Relaxed surfaces of La4SI5 (C2/m)

Miller indices refer to the conventional cell with roughly a = 19.6 Å, b = 4.3 Å, c = 9.2 Å, beta = 103.2°. A slab's termination, or an adsorbate's site, needn't be the most stable one. Unless it was free, the lattice is the bulk crystal's, which may come from another functional.

A (100) slab (10 I, 8 La and 2 S atoms), relaxed in r2SCAN+rVV10:
20
Lattice="4.2342 0 0 0 9.042 0 0 0 31.5382" pbc="T T F"
I 0 4.277 7.805
I 0 9.031 7.762
La 2.117 6.658 8.372
I 2.117 2.122 11.025
La 0 8.557 11.041
La 0 4.729 11.062
S 2.117 6.643 11.107
La 2.117 6.618 13.871
I 0 0.004 14.237
I 0 4.131 14.289
I 2.117 6.865 17.249
I 2.117 1.95 17.301
La 0 4.377 17.667
S 0 4.353 20.431
La 2.117 2.439 20.497
La 2.117 6.267 20.476
I 0 8.873 20.514
La 0 4.337 23.167
I 2.117 6.719 23.733
I 2.117 1.965 23.776

A (001) slab (20 I, 16 La and 4 S atoms), relaxed in r2SCAN+rVV10:
40
Lattice="8.4683 0 0 2.1171 9.7024 0 0 0 33.1796" pbc="T T F"
I 8.468 1.115 7.924
I 2.12 4.731 9.102
I 6.348 4.726 9.099
La 2.007 1.757 10.363
La 6.461 1.755 10.364
I 4.233 8.174 10.537
I 8.47 8.173 10.544
La 4.235 4.924 11.552
La 8.468 4.927 11.552
S 4.234 2.212 12.143
S 8.469 2.23 12.257
La 6.348 9.224 12.836
La 2.121 9.211 12.853
I 2.119 5.972 13.849
I 6.35 5.975 13.847
La 2.15 2.692 14.054
La 6.318 2.691 14.054
I 4.243 9.407 15.287
I 8.46 9.407 15.283
I 4.234 3.309 16.606
I 8.468 3.297 16.574
I 2.109 6.902 17.892
I 6.359 6.902 17.897
La 2.084 3.914 19.126
La 6.384 3.915 19.125
I 2.115 0.634 19.33
I 6.353 0.631 19.333
La 4.23 7.097 20.326
La 8.472 7.084 20.344
S 4.234 4.376 20.922
S 8.469 4.394 21.036
La 4.235 1.679 21.628
La 8.468 1.682 21.627
I 2.119 8.134 22.643
I 6.35 8.135 22.636
La 2.227 4.849 22.817
La 6.241 4.85 22.816
I 2.114 1.875 24.078
I 6.354 1.88 24.08
I 4.235 5.491 25.255

A (11-2) slab (20 I, 16 La and 4 S atoms), relaxed in r2SCAN+rVV10:
40
Lattice="9.9307 0 0 3.9567 11.7395 0 0 0 25.3818" pbc="T T F"
I 5.808 7.902 7.512
I 9.754 9.831 7.614
I 4.092 2.074 7.834
S 9.906 0.074 7.867
I 7.951 4.045 7.905
I 11.887 5.886 8.001
La 12.911 9.167 8.128
La 6.544 10.912 8.169
La 7.283 0.913 8.266
La 10.841 2.711 8.399
La 9.872 0.005 10.84
I 5.04 4.874 10.946
I 8.856 6.801 11.007
La 3.592 1.93 11.159
S 10.822 2.709 11.213
La 8.163 3.634 11.187
I 12.782 8.611 11.224
La 11.752 5.421 11.317
I 6.869 10.472 11.259
I 6.695 0.667 11.392
I 5.943 7.584 13.99
La 10.818 2.83 14.065
I 9.727 9.518 14.123
La 4.476 4.616 14.195
S 11.748 5.542 14.169
La 9.046 6.321 14.223
I 13.744 11.379 14.158
I 3.782 1.45 14.375
I 7.599 3.377 14.436
La 12.697 8.245 14.541
La 11.728 5.539 16.983
La 5.356 7.337 17.116
La 10.052 9.078 17.213
La 3.684 10.823 17.254
I 10.682 2.364 17.381
I 4.687 4.206 17.477
I 8.547 6.176 17.548
S 12.664 8.177 17.514
I 6.842 10.159 17.767
I 6.831 0.349 17.87

A (51-2) slab (20 I, 16 La and 4 S atoms), relaxed in r2SCAN+rVV10:
40
Lattice="11.7324 0 0 -3.6195 11.8478 0 0 0 27.257" pbc="T T F"
I -1.566 6.237 7.384
I 0.761 0.436 7.839
La -2.371 9.137 8.37
I 9.092 2.595 9.722
S 7.081 8.516 9.679
La 8.141 5.907 9.836
La 6.641 11.308 10.069
I 1.527 3.821 10.382
I -0.082 9.608 10.497
La 2.116 0.669 10.832
I 5.643 4.682 11.394
I 3.781 10.806 11.448
La 5.156 7.881 11.533
La 8.791 8.986 12.064
I -1.794 5.885 12.438
S 8.119 11.774 12.427
La -0.738 2.698 12.476
I 2.202 7.162 12.901
I 4.298 1.004 13.189
La 2.99 3.969 13.3
La 5.887 11.138 13.957
I 8.198 2.256 14.068
I 6.675 7.946 14.356
La 1.502 0.562 14.781
S 0.758 3.334 14.829
I -1.061 9.223 14.819
La 0.086 6.121 15.193
La 3.721 7.227 15.724
I 5.095 4.302 15.809
I 3.234 10.426 15.863
La 10.38 2.591 16.425
I 8.959 5.499 16.76
I 7.35 11.286 16.875
La 2.236 3.799 17.188
La 0.735 9.2 17.421
I 3.404 0.665 17.535
S 1.796 6.592 17.578
La -0.485 5.971 18.887
I 0.003 2.824 19.418
I -1.289 8.87 19.873

A (31-2) slab (20 I, 16 La and 4 S atoms), relaxed in r2SCAN+rVV10:
40
Lattice="11.5963 0 0 -5.116 10.5582 0 0 0 26.8" pbc="T T F"
I 7.133 6.553 7.428
I 4.101 1.161 7.782
La -3.061 9.263 8.273
S 11.424 0.143 8.858
I 3.165 5.304 8.965
La 4.974 8.23 9.085
La 1.494 2.402 9.324
I 2.116 9.487 9.823
I -0.989 4.354 9.862
La 9.313 1.403 10.099
I 6.582 3.249 10.684
La 4.588 0.654 11.034
I -1.848 8.238 10.988
La -4.436 10.119 11.647
S 2.285 1.941 11.988
I 5.525 7.242 12.026
La 3.835 4.352 12.11
La 0.026 3.356 12.877
I 1.372 6.3 12.865
I 9.635 0.724 13.201
I 8.919 5.194 13.599
La 6.931 2.562 13.924
I 0.47 10.176 13.935
La 3.122 1.566 14.69
S 4.672 3.977 14.812
I -3.684 9.234 14.774
La 6.277 6.358 15.153
La 2.369 5.264 15.766
I 3.69 8.238 15.812
I 0.375 2.669 16.116
La 9.24 4.515 16.701
I 7.946 1.564 16.938
I -0.275 6.989 16.977
La 5.463 3.516 17.476
La -3.133 8.247 17.715
I 3.793 0.614 17.835
S 7.129 5.775 17.942
La 4.902 7.213 18.527
I 2.856 4.757 19.018
I 6.305 9.923 19.372

A (110) slab (15 I, 12 La and 3 S atoms), relaxed in r2SCAN+rVV10:
30
Lattice="9.042 0 0 -2.3628 9.6455 0 0 0 29.426" pbc="T T F"
I 4.999 6.508 7.42
I 7.089 2.864 8.925
La 4.766 9.266 8.939
La 6.72 6.079 10.088
I 2.089 8.78 10.489
S -2.141 8.806 10.566
La -0.097 1.781 11.435
I 0.224 5.122 11.889
I 4.321 5.152 11.903
La 4.743 8.328 12.555
La -0.43 8.253 12.683
I 2.413 1.692 13.407
I 6.432 1.772 13.41
La 6.767 5.024 14.083
I 2.158 7.787 14.713
S 6.679 7.787 14.713
La -0.088 0.904 15.343
I 0.248 4.156 16.016
I 4.266 4.236 16.019
La 4.746 7.32 16.743
La -0.427 7.245 16.871
I 2.358 0.776 17.523
I 6.455 0.806 17.537
La 6.776 4.147 17.991
I 2.228 6.794 18.937
S 6.457 6.767 18.86
La 6.639 9.495 19.338
I -0.41 3.064 20.501
La -0.45 6.308 20.487
I -0.682 9.065 22.006

A (601) slab (20 I, 16 La and 4 S atoms), relaxed in r2SCAN+rVV10 with the first 21 atoms held:
40
Lattice="4.2342 0 0 2.1171 30.9539 0 0 0 31.3772" pbc="T T F"
I 2.117 7.809 12.94
I 4.234 19.433 13.318
La 4.234 10.286 13.747
I 4.234 0.107 13.887
La 2.117 2.612 14.201
S 2.117 12.116 14.314
La 2.117 21.62 14.427
I 4.234 24.126 14.741
La 4.234 13.947 14.882
I 4.234 4.799 15.311
I 2.117 16.423 15.689
I 4.234 28.047 16.067
La 4.234 18.9 16.495
I 4.234 8.721 16.636
La 2.117 11.226 16.95
S 2.117 20.73 17.063
La 2.117 30.234 17.176
I 2.117 1.786 17.49
La 4.234 22.561 17.631
I 4.234 13.413 18.06
I 2.117 25.037 18.437
I 4.234 2.106 7.802
La 2.117 4.277 8.996
I 4.234 6.733 9.097
I 4.234 10.841 10.488
La 4.234 1.783 11.058
S 2.117 3.53 11.61
La 2.117 12.952 11.73
I 4.234 15.395 11.895
La 4.234 5.366 12.121
La 4.234 27.542 19.259
I 4.234 17.438 19.473
La 2.117 19.878 19.644
S 2.117 29.396 19.812
La 2.117 0.303 20.467
I 4.234 21.983 20.884
I 4.234 2.578 21.208
I 4.234 26.037 22.205
La 2.117 28.472 22.388
I 4.234 30.524 23.692

A (60-1) slab (20 I, 16 La and 4 S atoms), relaxed in r2SCAN+rVV10 with the first 27 atoms held:
40
Lattice="4.2342 0 0 2.1171 26.491 0 0 0 33.1374" pbc="T T F"
La 4.234 7.508 12.346
La 2.117 15.119 12.446
I 2.117 5.106 12.839
I 4.234 12.678 13.357
I 2.117 20.251 13.874
I 2.117 1.212 14.244
La 2.117 10.238 14.267
La 4.234 17.849 14.368
S 4.234 8.452 14.963
La 2.117 25.546 15.558
La 2.117 6.667 15.658
I 2.117 15.693 15.681
I 4.234 23.144 16.051
I 4.234 4.226 16.569
I 2.117 11.799 17.086
La 2.117 1.786 17.479
I 4.234 19.25 17.456
La 4.234 9.397 17.58
S 0 0 18.175
La 2.117 17.094 18.77
I 2.117 7.241 18.893
La 4.234 24.705 18.87
I 4.234 14.692 19.263
I 2.117 22.265 19.781
I 2.117 3.347 20.298
La 4.234 19.824 20.691
La 4.234 0.945 20.792
I 2.117 17.832 7.786
La 4.234 15.876 9.235
I 2.117 13.47 9.592
I 4.234 20.976 10.113
I 2.117 9.534 10.998
La 2.117 18.748 10.992
S 4.234 16.93 11.758
S 2.117 18.043 21.34
La 4.234 16.349 22.042
I 4.234 25.399 22.142
I 4.234 21.325 23.618
La 2.117 18.882 23.931
I 4.234 16.808 25.299

A (40-1) slab (15 I, 12 La and 3 S atoms), relaxed in r2SCAN+rVV10 with the first 19 atoms held:
30
Lattice="4.2342 0 0 2.1171 18.3224 0 0 0 33.0924" pbc="T T F"
I 2.117 0.504 12.464
La 2.117 6.122 12.9
I 2.117 11.425 13.406
La 2.117 16.934 14.135
I 4.234 3.879 14.224
La 4.234 9.147 14.313
I 4.234 14.655 15.042
La 2.117 1.636 15.549
I 2.117 7.254 15.985
S 0 0 16.546
I 4.234 11.068 17.108
La 4.234 16.686 17.544
I 2.117 3.667 18.05
La 2.117 9.175 18.779
I 2.117 14.443 18.868
La 4.234 1.389 18.957
I 4.234 6.897 19.686
La 4.234 12.2 20.192
I 4.234 17.819 20.628
I 2.117 8 7.835
La 4.234 6.319 9.594
I 4.234 11.491 9.59
I 2.117 4.019 10.367
La 2.117 9.445 10.834
S 4.234 7.786 11.904
S 2.117 10.558 21.145
La 4.234 9.01 22.132
I 4.234 14.175 22.82
La 2.117 11.825 23.555
I 4.234 10.015 25.261

A (310) slab (15 I, 12 La and 3 S atoms), relaxed in r2SCAN+rVV10 with the first 14 atoms held:
30
Lattice="9.042 0 0 -2.3628 11.3531 0 0 0 29.7198" pbc="T T F"
La 6.633 8.921 12.907
La -0.446 5.418 13.096
La 4.763 5.444 13.114
La 6.726 1.941 13.304
I 0.166 0.374 14.8
I 4.305 0.432 14.839
I 2.158 4.247 14.86
S 6.679 4.247 14.86
I 0.011 8.062 14.881
I 4.15 8.12 14.92
La 6.633 6.553 16.416
La -0.446 3.05 16.606
La 4.763 3.076 16.624
La 4.363 10.926 16.813
I 4.95 5.57 7.513
La 4.713 7.629 9.935
La 6.63 4.394 9.966
I 4.468 10.589 11.139
I 0.083 2.791 11.217
I 4.287 2.744 11.302
I 2.085 6.655 11.31
S 6.852 6.697 11.346
I 2.232 1.839 18.41
S 6.507 1.796 18.374
I 0.03 5.75 18.418
I 4.233 5.702 18.503
I 6.528 9.258 18.581
La 8.646 0.865 19.784
La 6.728 4.1 19.754
I 8.408 2.924 22.207

A (20-1) slab (10 I, 8 La and 2 S atoms), relaxed in r2SCAN+rVV10 with the first 7 atoms held:
20
Lattice="4.2342 0 0 2.1171 11.5398 0 0 0 30.8932" pbc="T T F"
La 4.234 10.443 13.332
La 4.234 2.242 13.408
I 4.234 5.125 15.193
I 2.117 8.923 15.447
I 2.117 1.182 15.7
La 2.117 4.065 17.485
La 4.234 7.403 17.562
I 4.234 10.121 7.952
I 4.234 2.494 8.155
La 2.117 1.119 10.103
La 2.117 9.272 10.226
S 4.234 0.019 11.744
I 2.117 3.964 11.676
I 4.234 7.513 11.886
S 2.117 6.288 19.098
I 4.234 10.276 19.131
I 4.234 2.383 19.344
La 4.234 5.316 20.659
La 2.117 8.453 20.77
I 4.234 7.539 23.084

A (312) slab (20 I, 16 La and 4 S atoms), relaxed in r2SCAN+rVV10:
40
Lattice="11.5963 0 0 -2.7958 12.0687 0 0 0 27.0044" pbc="T T F"
I 3.452 3.93 7.151
I 1.425 9.738 7.751
La 2.563 6.764 8.259
I 6.068 1.252 9.583
S 4.857 7.394 9.555
La 5.267 4.59 9.717
La 3.835 10.032 9.959
I 1.851 0.13 10.283
I 0.39 5.971 10.401
La 0.163 9.201 10.736
I 8.082 4.941 11.07
I 6.602 11.127 11.255
La 6.838 7.841 11.405
La 3.177 6.905 11.953
La 4.388 0.359 12.324
I 3.679 3.642 12.28
S 2.35 9.652 12.331
I -0.41 2.616 12.804
I -1.909 8.298 13.126
La -2.276 11.571 13.197
La 4.598 10.333 13.807
I 7.026 1.537 13.878
I 5.527 7.219 14.2
S 2.767 0.183 14.674
I 1.438 6.193 14.725
La 0.729 9.477 14.681
La 1.94 2.93 15.052
La 9.876 1.995 15.599
I 7.316 10.778 15.749
I 8.631 4.894 15.934
La 4.954 0.634 16.268
I 4.727 3.865 16.604
I 3.266 9.706 16.721
La -1.514 11.872 17.045
La -0.15 5.246 17.287
S 0.26 2.442 17.449
I -0.951 8.583 17.422
La 2.554 3.071 18.745
I 3.692 0.098 19.254
I 1.665 5.905 19.853
